Relaxed structures: BiTeCl on PdS2

In the stack, the two sheets are strained by up to about 3% to share a cell.

The stack (Bi15Cl15Pd16S32Te15), relaxed in r2SCAN+rVV10:
93
Lattice="15.3853 0 0 0.4606 15.3784 0 0 0 21.8586" pbc="T T F"
S 1.922 1.114 6.997
S 9.601 1.121 6.991
S 5.012 1.885 6.988
S 12.703 1.897 6.967
S 5.879 4.96 6.981
S 13.573 4.96 7.001
S 1.29 5.722 7
S 8.981 5.735 6.985
S 2.158 8.788 6.954
S 9.843 8.805 7.005
S 5.256 9.569 6.998
S 12.938 9.571 6.996
S 6.115 12.649 7
S 13.806 12.638 6.966
S 1.517 13.421 6.983
S 9.198 13.422 6.98
Pd 0.001 0 7.644
Pd 11.534 0.012 7.627
Pd 7.805 3.852 7.649
Pd 0.239 7.686 7.647
Pd 0.348 11.534 7.641
Pd 4.197 11.529 7.646
Pd 3.846 0.001 7.662
Pd 7.69 0.002 7.661
Pd 0.114 3.844 7.662
Pd 3.963 3.843 7.659
Pd 11.652 3.849 7.662
Pd 4.079 7.687 7.658
Pd 7.925 7.689 7.663
Pd 11.77 7.69 7.667
Pd 8.039 11.536 7.666
Pd 11.888 11.534 7.65
S 6.633 1.969 8.304
S 14.316 1.955 8.292
S 2.041 2.728 8.32
S 9.726 2.738 8.31
S 2.909 5.801 8.321
S 10.587 5.806 8.324
S 6.006 6.565 8.315
S 13.703 6.581 8.313
S 6.868 9.645 8.329
S 14.576 9.647 8.29
S 2.277 10.406 8.265
S 9.97 10.428 8.318
S 3.136 13.483 8.301
S 10.836 13.503 8.27
S 6.232 14.262 8.325
S 13.918 14.272 8.258
Cl 7.962 4.604 11.446
Cl 6.822 0.491 11.487
Cl 10.966 1.516 11.468
Cl 15.103 2.57 11.504
Cl 3.839 3.587 11.459
Cl 12.096 5.621 11.482
Cl 0.834 6.667 11.456
Cl 4.959 7.698 11.471
Cl 9.1 8.691 11.461
Cl 13.212 9.737 11.49
Cl 1.977 10.784 11.526
Cl 6.119 11.788 11.457
Cl 10.242 12.785 11.513
Cl 14.41 13.824 11.528
Cl 3.142 14.888 11.485
Bi 0.313 0.17 13.099
Bi 4.441 1.193 13.086
Bi 8.577 2.223 13.082
Bi 12.704 3.246 13.089
Bi 1.46 4.271 13.084
Bi 5.593 5.295 13.078
Bi 9.721 6.325 13.079
Bi 13.861 7.345 13.087
Bi 2.606 8.364 13.091
Bi 6.741 9.401 13.079
Bi 10.874 10.418 13.09
Bi 15.003 11.446 13.104
Bi 3.759 12.475 13.092
Bi 7.884 13.491 13.09
Bi 12.019 14.527 13.099
Te 13.327 0.858 14.849
Te 2.081 1.889 14.848
Te 6.215 2.914 14.841
Te 10.342 3.934 14.842
Te 14.479 4.958 14.842
Te 3.231 5.987 14.845
Te 7.357 7.012 14.839
Te 11.49 8.026 14.845
Te 4.373 10.087 14.841
Te 8.5 11.106 14.848
Te 5.521 14.191 14.849
Te 9.652 15.214 14.844
Te 15.623 9.054 14.85
Te 12.631 12.133 14.852
Te 1.39 13.161 14.851
